Relaxed structures from a DFT study of SiCl3OCH3 adsorbed on Si-terminated NbSi2(10-12)

They can include metastable forms and reference structures, such as a clean host or a free molecule. Learned potentials proposed many of the starting structures, and made any amorphous part.

A slab (CCl3H3Nb27OSi61), relaxed in rev-vdW-DF2 with the first 45 atoms held:
96
Lattice="14.3393 0 0 -4.658 10.7008 0 0 0 27.5" pbc="T T F"
Si 10.837 1.617 6
Si 6.56 2.243 6.037
Si -0.275 5.184 6
Si 9.787 5.81 6.037
Si 2.952 8.751 6
Si -1.325 9.377 6.037
Si 13.782 0.504 6.487
Si 2.67 4.071 6.487
Si 5.897 7.638 6.487
Nb 8.364 0.541 6.881
Si 4.105 1.081 6.863
Nb 11.592 4.108 6.881
Si 7.332 4.648 6.863
Nb 0.479 7.674 6.881
Si 10.559 8.215 6.863
Nb 0.284 2.986 7.313
Nb 3.511 6.553 7.313
Nb 6.738 10.12 7.313
Nb 1.702 0.082 7.744
Nb 4.929 3.648 7.744
Nb 8.156 7.215 7.744
Si 9.119 3.031 7.763
Si -1.993 6.598 7.763
Si 1.234 10.165 7.763
Si 12.238 1.901 8.138
Si 1.126 5.468 8.138
Si 4.353 9.035 8.138
Si 6.803 2.023 8.588
Si 2.526 2.649 8.626
Si 10.03 5.59 8.588
Si 5.753 6.216 8.626
Si -1.082 9.157 8.588
Si 8.981 9.783 8.626
Si 9.748 0.911 9.076
Si -1.364 4.478 9.076
Si 1.863 8.045 9.076
Nb 4.331 0.947 9.47
Si 0.071 1.487 9.451
Nb 7.558 4.514 9.47
Si 3.298 5.054 9.451
Nb 10.785 8.081 9.47
Si 6.525 8.621 9.451
Nb 10.589 3.393 9.901
Nb -0.523 6.96 9.901
Nb 2.704 10.526 9.901
Nb 12.006 0.494 10.309
Si 5.085 3.425 10.323
Nb 0.894 4.061 10.309
Si 8.312 6.991 10.322
Nb 4.121 7.628 10.31
Si -2.801 10.56 10.323
Si 8.221 2.304 10.711
Si 11.447 5.871 10.719
Si 0.336 9.438 10.711
Si 12.835 3.072 11.175
Si 1.723 6.636 11.182
Si 4.951 10.203 11.182
Si 2.726 2.432 11.257
Si 5.954 5.998 11.256
Si 9.182 9.566 11.255
Si 5.708 1.326 11.71
Si 8.939 4.893 11.712
Si -2.174 8.463 11.701
Nb 0.31 1.384 12.035
Nb 3.538 4.952 12.036
Nb 6.765 8.518 12.035
Si 10.466 1.899 12.214
Si -0.65 5.467 12.226
Si 2.577 9.035 12.215
Nb 3.358 0.206 12.409
Nb 6.585 3.771 12.408
Nb 9.812 7.341 12.41
Si 12.268 0.22 12.946
Nb 7.967 0.885 12.865
Si 1.156 3.795 12.943
Nb 11.198 4.454 12.877
Si 4.384 7.361 12.946
Nb 0.082 8.023 12.868
Si 4.203 2.638 13.209
Si 7.433 6.205 13.206
Si -3.68 9.771 13.208
Si 12.815 2.594 13.558
Si 8.916 3.285 13.594
Si 1.701 6.171 13.578
Si -2.196 6.888 13.6
Si 4.927 9.735 13.577
Si 1.034 10.431 13.606
H 9.625 6.302 15.843
O 11.219 5.088 16.272
H 9.171 4.706 16.517
Cl -0.316 4.202 16.603
C 9.887 5.539 16.588
Cl 11.418 2.131 16.963
Si 12.079 4.057 17.189
H 9.861 5.977 17.596
Cl 11.924 4.545 19.169

A slab (CCl3H3Nb27OSi61), relaxed in rev-vdW-DF2 with the first 45 atoms held:
96
Lattice="14.3393 0 0 -4.658 10.7008 0 0 0 27.5" pbc="T T F"
Si 10.837 1.617 6
Si 6.56 2.243 6.037
Si -0.275 5.184 6
Si 9.787 5.81 6.037
Si 2.952 8.751 6
Si -1.325 9.377 6.037
Si 13.782 0.504 6.487
Si 2.67 4.071 6.487
Si 5.897 7.638 6.487
Nb 8.364 0.541 6.881
Si 4.105 1.081 6.863
Nb 11.592 4.108 6.881
Si 7.332 4.648 6.863
Nb 0.479 7.674 6.881
Si 10.559 8.215 6.863
Nb 0.284 2.986 7.313
Nb 3.511 6.553 7.313
Nb 6.738 10.12 7.313
Nb 1.702 0.082 7.744
Nb 4.929 3.648 7.744
Nb 8.156 7.215 7.744
Si 9.119 3.031 7.763
Si -1.993 6.598 7.763
Si 1.234 10.165 7.763
Si 12.238 1.901 8.138
Si 1.126 5.468 8.138
Si 4.353 9.035 8.138
Si 6.803 2.023 8.588
Si 2.526 2.649 8.626
Si 10.03 5.59 8.588
Si 5.753 6.216 8.626
Si -1.082 9.157 8.588
Si 8.981 9.783 8.626
Si 9.748 0.911 9.076
Si -1.364 4.478 9.076
Si 1.863 8.045 9.076
Nb 4.331 0.947 9.47
Si 0.071 1.487 9.451
Nb 7.558 4.514 9.47
Si 3.298 5.054 9.451
Nb 10.785 8.081 9.47
Si 6.525 8.621 9.451
Nb 10.589 3.393 9.901
Nb -0.523 6.96 9.901
Nb 2.704 10.526 9.901
Nb 12.006 0.494 10.31
Si 5.086 3.423 10.322
Nb 0.895 4.062 10.308
Si 8.313 6.993 10.323
Nb 4.122 7.627 10.308
Si -2.8 10.558 10.323
Si 8.222 2.304 10.712
Si 11.449 5.87 10.713
Si 0.336 9.436 10.712
Si 12.835 3.069 11.179
Si 1.722 6.632 11.173
Si 4.951 10.204 11.182
Si 2.722 2.432 11.261
Si 5.954 5.998 11.257
Si 9.18 9.566 11.26
Si 5.71 1.323 11.707
Si 8.934 4.894 11.711
Si -2.176 8.459 11.711
Nb 0.31 1.386 12.035
Nb 3.537 4.951 12.033
Nb 6.764 8.518 12.037
Si 10.464 1.903 12.218
Si -0.651 5.469 12.218
Si 2.576 9.04 12.216
Nb 3.359 0.203 12.408
Nb 6.585 3.77 12.408
Nb 9.812 7.338 12.41
Si 12.268 0.235 12.946
Nb 7.966 0.889 12.868
Si 1.149 3.813 12.94
Nb 11.194 4.455 12.867
Si 4.375 7.371 12.939
Nb 0.086 8.022 12.865
Si 4.213 2.636 13.202
Si 7.428 6.204 13.21
Si -3.678 9.775 13.209
Si 12.833 2.62 13.577
Si 8.921 3.298 13.608
Si 1.743 6.207 13.576
Si -2.191 6.867 13.609
Si 4.934 9.747 13.579
Si 1.033 10.433 13.611
H 4.643 6.15 15.814
H 4.673 4.378 16.061
O 2.823 5.341 16.302
C 4.259 5.329 16.431
Cl 2.169 2.383 16.457
Cl -0.066 4.86 16.614
Si 1.835 4.306 17.076
H 4.549 5.486 17.481
Cl 2.133 4.394 19.096

A slab (CCl3H3Nb27OSi61), relaxed in rev-vdW-DF2 with the first 45 atoms held:
96
Lattice="14.3393 0 0 -4.658 10.7008 0 0 0 27.5" pbc="T T F"
Si 10.837 1.617 6
Si 6.56 2.243 6.037
Si -0.275 5.184 6
Si 9.787 5.81 6.037
Si 2.952 8.751 6
Si -1.325 9.377 6.037
Si 13.782 0.504 6.487
Si 2.67 4.071 6.487
Si 5.897 7.638 6.487
Nb 8.364 0.541 6.881
Si 4.105 1.081 6.863
Nb 11.592 4.108 6.881
Si 7.332 4.648 6.863
Nb 0.479 7.674 6.881
Si 10.559 8.215 6.863
Nb 0.284 2.986 7.313
Nb 3.511 6.553 7.313
Nb 6.738 10.12 7.313
Nb 1.702 0.082 7.744
Nb 4.929 3.648 7.744
Nb 8.156 7.215 7.744
Si 9.119 3.031 7.763
Si -1.993 6.598 7.763
Si 1.234 10.165 7.763
Si 12.238 1.901 8.138
Si 1.126 5.468 8.138
Si 4.353 9.035 8.138
Si 6.803 2.023 8.588
Si 2.526 2.649 8.626
Si 10.03 5.59 8.588
Si 5.753 6.216 8.626
Si -1.082 9.157 8.588
Si 8.981 9.783 8.626
Si 9.748 0.911 9.076
Si -1.364 4.478 9.076
Si 1.863 8.045 9.076
Nb 4.331 0.947 9.47
Si 0.071 1.487 9.451
Nb 7.558 4.514 9.47
Si 3.298 5.054 9.451
Nb 10.785 8.081 9.47
Si 6.525 8.621 9.451
Nb 10.589 3.393 9.901
Nb -0.523 6.96 9.901
Nb 2.704 10.526 9.901
Nb 12.007 0.494 10.309
Si 5.086 3.425 10.323
Nb 0.895 4.06 10.308
Si 8.312 6.991 10.324
Nb 4.121 7.628 10.31
Si -2.799 10.557 10.322
Si 8.222 2.304 10.713
Si 11.447 5.87 10.713
Si 0.336 9.438 10.712
Si 12.835 3.065 11.167
Si 1.723 6.637 11.183
Si 4.951 10.204 11.181
Si 2.727 2.431 11.256
Si 5.952 5.998 11.258
Si 9.18 9.565 11.259
Si 5.707 1.327 11.712
Si 8.937 4.892 11.71
Si -2.178 8.459 11.712
Nb 0.312 1.383 12.031
Nb 3.536 4.95 12.038
Nb 6.765 8.519 12.036
Si 10.46 1.899 12.216
Si -0.651 5.471 12.216
Si 2.578 9.036 12.217
Nb 3.357 0.203 12.409
Nb 6.585 3.771 12.41
Nb 9.812 7.337 12.412
Si 12.27 0.237 12.944
Nb 7.966 0.888 12.867
Si 1.146 3.801 12.94
Nb 11.199 4.452 12.863
Si 4.383 7.363 12.946
Nb 0.081 8.021 12.868
Si 4.2 2.636 13.211
Si 7.433 6.205 13.207
Si -3.68 9.771 13.212
Si 12.848 2.624 13.561
Si 8.922 3.299 13.607
Si 1.702 6.174 13.58
Si -2.193 6.864 13.609
Si 4.932 9.741 13.577
Si 1.034 10.431 13.607
H 1.4 1.675 15.667
O -0.552 1.85 16.273
H 0.998 3.258 16.412
C 0.84 2.169 16.471
Cl 10.891 1.44 16.582
Cl 12.383 4.372 17.207
Si 12.586 2.338 17.258
H 1.181 1.794 17.447
Cl 12.962 1.778 19.187

A slab (CCl3H3Nb27OSi61), relaxed in rev-vdW-DF2 with the first 45 atoms held:
96
Lattice="14.3393 0 0 -4.658 10.7008 0 0 0 27.5" pbc="T T F"
Si 10.837 1.617 6
Si 6.56 2.243 6.037
Si -0.275 5.184 6
Si 9.787 5.81 6.037
Si 2.952 8.751 6
Si -1.325 9.377 6.037
Si 13.782 0.504 6.487
Si 2.67 4.071 6.487
Si 5.897 7.638 6.487
Nb 8.364 0.541 6.881
Si 4.105 1.081 6.863
Nb 11.592 4.108 6.881
Si 7.332 4.648 6.863
Nb 0.479 7.674 6.881
Si 10.559 8.215 6.863
Nb 0.284 2.986 7.313
Nb 3.511 6.553 7.313
Nb 6.738 10.12 7.313
Nb 1.702 0.082 7.744
Nb 4.929 3.648 7.744
Nb 8.156 7.215 7.744
Si 9.119 3.031 7.763
Si -1.993 6.598 7.763
Si 1.234 10.165 7.763
Si 12.238 1.901 8.138
Si 1.126 5.468 8.138
Si 4.353 9.035 8.138
Si 6.803 2.023 8.588
Si 2.526 2.649 8.626
Si 10.03 5.59 8.588
Si 5.753 6.216 8.626
Si -1.082 9.157 8.588
Si 8.981 9.783 8.626
Si 9.748 0.911 9.076
Si -1.364 4.478 9.076
Si 1.863 8.045 9.076
Nb 4.331 0.947 9.47
Si 0.071 1.487 9.451
Nb 7.558 4.514 9.47
Si 3.298 5.054 9.451
Nb 10.785 8.081 9.47
Si 6.525 8.621 9.451
Nb 10.589 3.393 9.901
Nb -0.523 6.96 9.901
Nb 2.704 10.526 9.901
Nb 12.006 0.494 10.31
Si 5.085 3.424 10.323
Nb 0.894 4.061 10.311
Si 8.313 6.991 10.324
Nb 4.121 7.627 10.307
Si -2.8 10.559 10.324
Si 8.221 2.303 10.711
Si 11.449 5.87 10.712
Si 0.334 9.438 10.712
Si 12.835 3.071 11.183
Si 1.722 6.635 11.176
Si 4.951 10.201 11.18
Si 2.726 2.431 11.258
Si 5.95 5.998 11.259
Si 9.179 9.565 11.257
Si 5.709 1.324 11.711
Si 8.938 4.891 11.707
Si -2.176 8.46 11.711
Nb 0.31 1.385 12.036
Nb 3.537 4.952 12.033
Nb 6.763 8.517 12.037
Si 10.462 1.902 12.217
Si -0.654 5.47 12.212
Si 2.577 9.035 12.218
Nb 3.357 0.204 12.411
Nb 6.586 3.77 12.407
Nb 9.813 7.338 12.41
Si 12.267 0.228 12.945
Nb 7.967 0.887 12.866
Si 1.151 3.807 12.942
Nb 11.193 4.455 12.867
Si 4.373 7.365 12.941
Nb 0.085 8.019 12.864
Si 4.209 2.64 13.204
Si 7.439 6.204 13.203
Si -3.681 9.773 13.206
Si 12.81 2.6 13.578
Si 8.917 3.299 13.608
Si 1.719 6.184 13.578
Si -2.189 6.864 13.609
Si 4.936 9.745 13.576
Si 1.034 10.431 13.609
H 1.888 3.553 15.945
H 3.661 3.597 16.207
O 2.633 5.42 16.353
C 2.692 3.993 16.548
Cl 5.565 6.185 16.487
Cl 3.012 8.338 16.576
Si 3.631 6.472 17.093
H 2.535 3.746 17.608
Cl 3.551 6.236 19.122

A slab (CCl3H3Nb27OSi61), relaxed in rev-vdW-DF2 with the first 45 atoms held:
96
Lattice="14.3393 0 0 -4.658 10.7008 0 0 0 27.5" pbc="T T F"
Si 10.837 1.617 6
Si 6.56 2.243 6.037
Si -0.275 5.184 6
Si 9.787 5.81 6.037
Si 2.952 8.751 6
Si -1.325 9.377 6.037
Si 13.782 0.504 6.487
Si 2.67 4.071 6.487
Si 5.897 7.638 6.487
Nb 8.364 0.541 6.881
Si 4.105 1.081 6.863
Nb 11.592 4.108 6.881
Si 7.332 4.648 6.863
Nb 0.479 7.674 6.881
Si 10.559 8.215 6.863
Nb 0.284 2.986 7.313
Nb 3.511 6.553 7.313
Nb 6.738 10.12 7.313
Nb 1.702 0.082 7.744
Nb 4.929 3.648 7.744
Nb 8.156 7.215 7.744
Si 9.119 3.031 7.763
Si -1.993 6.598 7.763
Si 1.234 10.165 7.763
Si 12.238 1.901 8.138
Si 1.126 5.468 8.138
Si 4.353 9.035 8.138
Si 6.803 2.023 8.588
Si 2.526 2.649 8.626
Si 10.03 5.59 8.588
Si 5.753 6.216 8.626
Si -1.082 9.157 8.588
Si 8.981 9.783 8.626
Si 9.748 0.911 9.076
Si -1.364 4.478 9.076
Si 1.863 8.045 9.076
Nb 4.331 0.947 9.47
Si 0.071 1.487 9.451
Nb 7.558 4.514 9.47
Si 3.298 5.054 9.451
Nb 10.785 8.081 9.47
Si 6.525 8.621 9.451
Nb 10.589 3.393 9.901
Nb -0.523 6.96 9.901
Nb 2.704 10.526 9.901
Nb 12.006 0.493 10.309
Si 5.085 3.424 10.323
Nb 0.894 4.061 10.311
Si 8.312 6.992 10.323
Nb 4.121 7.627 10.309
Si -2.801 10.56 10.323
Si 8.22 2.305 10.712
Si 11.447 5.871 10.717
Si 0.336 9.438 10.712
Si 12.836 3.072 11.181
Si 1.722 6.636 11.181
Si 4.95 10.203 11.183
Si 2.727 2.432 11.256
Si 5.954 5.998 11.255
Si 9.182 9.565 11.254
Si 5.708 1.326 11.711
Si 8.937 4.895 11.709
Si -2.175 8.462 11.703
Nb 0.31 1.383 12.034
Nb 3.538 4.952 12.035
Nb 6.764 8.517 12.035
Si 10.466 1.897 12.213
Si -0.652 5.469 12.223
Si 2.576 9.036 12.215
Nb 3.357 0.205 12.409
Nb 6.584 3.772 12.409
Nb 9.809 7.341 12.411
Si 12.269 0.214 12.947
Nb 7.967 0.884 12.865
Si 1.157 3.796 12.947
Nb 11.195 4.454 12.873
Si 4.382 7.361 12.945
Nb 0.081 8.022 12.868
Si 4.203 2.638 13.209
Si 7.429 6.204 13.208
Si -3.681 9.772 13.207
Si 12.799 2.579 13.566
Si 8.917 3.289 13.59
Si 1.708 6.175 13.575
Si -2.202 6.885 13.601
Si 4.925 9.733 13.579
Si 1.033 10.431 13.607
H -0.604 5.42 15.918
H -0.784 3.697 16.379
O 11.826 4.883 16.436
C -1.094 4.727 16.615
Cl 10.611 2.122 16.84
Cl 8.917 5.003 16.906
Si 10.699 4.114 17.316
H -0.808 4.976 17.647
Cl 11.11 4.262 19.314
